Relaxed surfaces of Re10Si9Ga11 (P1)

Miller indices refer to the conventional cell with roughly a = 7.1 Å, b = 7.1 Å, c = 8.0 Å, alpha = 90.0°, beta = 90.0°, gamma = 90.0°. A slab's termination, or an adsorbate's site, needn't be the most stable one. Unless it was free, the lattice is the bulk crystal's, which may come from another functional.

A (001) slab (11 Ga, 10 Re and 9 Si atoms), relaxed in RPBE with the first 15 atoms held:
30
Lattice="7.2274 0 0 0.0072 7.2288 0 0 0 21.3362" pbc="T T F"
Ga 4.348 1.437 5.999
Ga 5.799 4.314 5.976
Ga 2.93 5.749 6.005
Ga 1.43 2.94 6.074
Si 7.206 7.211 6.244
Re 2.153 0.654 7.398
Re 3.668 3.635 7.524
Re 5.099 6.521 7.528
Re 6.466 2.131 7.565
Re 0.683 5.114 7.569
Si 4.331 1.453 8.717
Ga 1.445 2.9 8.746
Si 5.806 4.342 8.731
Si 2.886 5.763 8.715
Si 7.224 0.023 8.765
Ga 2.163 0.736 10.05
Si 6.52 2.174 10.107
Si 3.617 3.598 10.086
Si 0.732 5.081 10.111
Si 5.046 6.515 10.061
Re 4.39 1.464 11.244
Re 5.762 4.348 11.192
Re 2.935 5.756 11.228
Re 7.177 7.188 11.272
Re 1.418 2.953 11.44
Ga 2.173 0.692 12.706
Ga 6.452 2.197 12.794
Ga 3.664 3.637 12.794
Ga 0.7 5.105 12.816
Ga 5.059 6.486 12.797

A (001) slab with C added as an adsorbate (1 C, 11 Ga, 10 Re and 9 Si atoms), relaxed in RPBE with the first 15 atoms held:
31
Lattice="7.2274 0 0 0.0072 7.2288 0 0 0 21.3362" pbc="T T F"
Ga 6.48 2.176 6.018
Ga 3.652 3.625 6.028
Ga 0.705 5.096 6.007
Ga 5.071 6.494 6.011
Ga 2.156 0.703 6.098
Re 1.418 2.939 7.416
Re 4.387 1.463 7.528
Re 2.915 5.745 7.528
Re 5.787 4.348 7.556
Re 7.18 7.198 7.568
Si 6.518 2.177 8.717
Si 3.617 3.599 8.726
Si 0.734 5.084 8.715
Si 5.039 6.51 8.733
Ga 2.176 0.729 8.754
Si 0.028 0.006 10.066
Si 4.3 1.474 10.112
Ga 1.457 2.885 10.055
Si 5.799 4.348 10.063
Si 2.898 5.754 10.097
Re 5.101 6.576 11.217
Re 6.458 2.087 11.256
Re 3.684 3.629 11.311
Re 0.66 5.124 11.299
Re 2.163 0.649 11.47
Ga 1.37 2.899 12.689
C 5.81 0.695 12.78
Ga 5.784 4.332 12.759
Ga 3.025 5.782 12.783
Si 0.205 7.055 12.811
Ga 4.079 1.57 13.145

A (001) slab with C added as an adsorbate (1 C, 11 Ga, 10 Re and 9 Si atoms), relaxed in RPBE with the first 15 atoms held:
31
Lattice="7.2274 0 0 0.0072 7.2288 0 0 0 21.3362" pbc="T T F"
Ga 6.48 2.176 6.018
Ga 3.652 3.625 6.028
Ga 0.705 5.096 6.007
Ga 5.071 6.494 6.011
Ga 2.156 0.703 6.098
Re 1.418 2.939 7.416
Re 4.387 1.463 7.528
Re 2.915 5.745 7.528
Re 5.787 4.348 7.556
Re 7.18 7.198 7.568
Si 6.518 2.177 8.717
Si 3.617 3.599 8.726
Si 0.734 5.084 8.715
Si 5.039 6.51 8.733
Ga 2.176 0.729 8.754
Si 7.202 0.035 10.04
Si 4.368 1.413 10.13
Ga 1.428 2.914 10.086
Si 5.802 4.35 10.135
Si 2.867 5.761 10.081
Re 3.645 3.588 11.245
Re 5.093 6.495 11.199
Re 6.484 2.121 11.273
Re 0.706 5.171 11.27
Re 2.204 0.719 11.446
Si 7.129 0.008 12.539
Ga 3.035 5.763 12.714
C 2.936 2.109 12.775
Ga 1.229 3.166 12.923
Ga 4.866 2.169 13.317
Ga 5.855 4.735 13.513

A (001) slab (11 Ga, 10 Re and 9 Si atoms), relaxed in RPBE with the first 15 atoms held:
30
Lattice="7.2274 0 0 0.0072 7.2288 0 0 0 21.3362" pbc="T T F"
Ga 6.48 2.176 6.018
Ga 3.652 3.625 6.028
Ga 0.705 5.096 6.007
Ga 5.071 6.494 6.011
Ga 2.156 0.703 6.098
Re 1.418 2.939 7.416
Re 4.387 1.463 7.528
Re 2.915 5.745 7.528
Re 5.787 4.348 7.556
Re 7.18 7.198 7.568
Si 6.518 2.177 8.717
Si 3.617 3.599 8.726
Si 0.734 5.084 8.715
Si 5.039 6.51 8.733
Ga 2.176 0.729 8.754
Si 7.22 0.019 10.049
Si 4.337 1.451 10.093
Ga 1.452 2.883 10.05
Si 5.802 4.347 10.067
Si 2.877 5.762 10.089
Re 3.67 3.66 11.245
Re 5.094 6.512 11.218
Re 6.46 2.13 11.262
Re 0.683 5.112 11.255
Re 2.166 0.659 11.435
Si 7.193 7.208 12.562
Ga 1.449 2.946 12.72
Ga 4.356 1.439 12.819
Ga 5.787 4.32 12.833
Ga 2.941 5.747 12.808

A (001) slab with O added as an adsorbate (11 Ga, 1 O, 10 Re and 9 Si atoms), relaxed in RPBE with the first 15 atoms held:
31
Lattice="7.2274 0 0 0.0072 7.2288 0 0 0 21.3362" pbc="T T F"
Ga 6.48 2.176 6.018
Ga 3.652 3.625 6.028
Ga 0.705 5.096 6.007
Ga 5.071 6.494 6.011
Ga 2.156 0.703 6.098
Re 1.418 2.939 7.416
Re 4.387 1.463 7.528
Re 2.915 5.745 7.528
Re 5.787 4.348 7.556
Re 7.18 7.198 7.568
Si 6.518 2.177 8.717
Si 3.617 3.599 8.726
Si 0.734 5.084 8.715
Si 5.039 6.51 8.733
Ga 2.176 0.729 8.754
Si 0.004 0.013 10.048
Si 4.327 1.46 10.109
Ga 1.467 2.886 10.084
Si 5.797 4.342 10.052
Si 2.871 5.758 10.114
Re 6.468 2.123 11.219
Re 5.09 6.507 11.167
Re 3.684 3.671 11.273
Re 0.647 5.124 11.286
Re 2.175 0.637 11.525
Si 7.139 0.028 12.621
Ga 1.451 2.936 12.785
Ga 5.813 4.278 12.779
Ga 2.909 5.704 12.847
Ga 4.538 1.278 12.915
O 6.086 0.136 13.894

A (001) slab with O added as an adsorbate (11 Ga, 1 O, 10 Re and 9 Si atoms), relaxed in RPBE with the first 15 atoms held:
31
Lattice="7.2274 0 0 0.0072 7.2288 0 0 0 21.3362" pbc="T T F"
Ga 6.48 2.176 6.018
Ga 3.652 3.625 6.028
Ga 0.705 5.096 6.007
Ga 5.071 6.494 6.011
Ga 2.156 0.703 6.098
Re 1.418 2.939 7.416
Re 4.387 1.463 7.528
Re 2.915 5.745 7.528
Re 5.787 4.348 7.556
Re 7.18 7.198 7.568
Si 6.518 2.177 8.717
Si 3.617 3.599 8.726
Si 0.734 5.084 8.715
Si 5.039 6.51 8.733
Ga 2.176 0.729 8.754
Si 0.007 0.025 10.075
Si 4.338 1.449 10.083
Ga 1.424 2.88 10.08
Si 5.811 4.347 10.063
Si 2.872 5.762 10.1
Re 3.663 3.642 11.18
Re 5.097 6.509 11.18
Re 6.432 2.136 11.32
Re 0.68 5.119 11.286
Re 2.202 0.642 11.472
Si 7.213 7.194 12.611
Ga 4.337 1.453 12.794
Ga 1.457 2.949 12.781
Ga 5.69 4.335 12.842
Ga 3.059 5.768 12.889
O 4.353 4.976 14.025
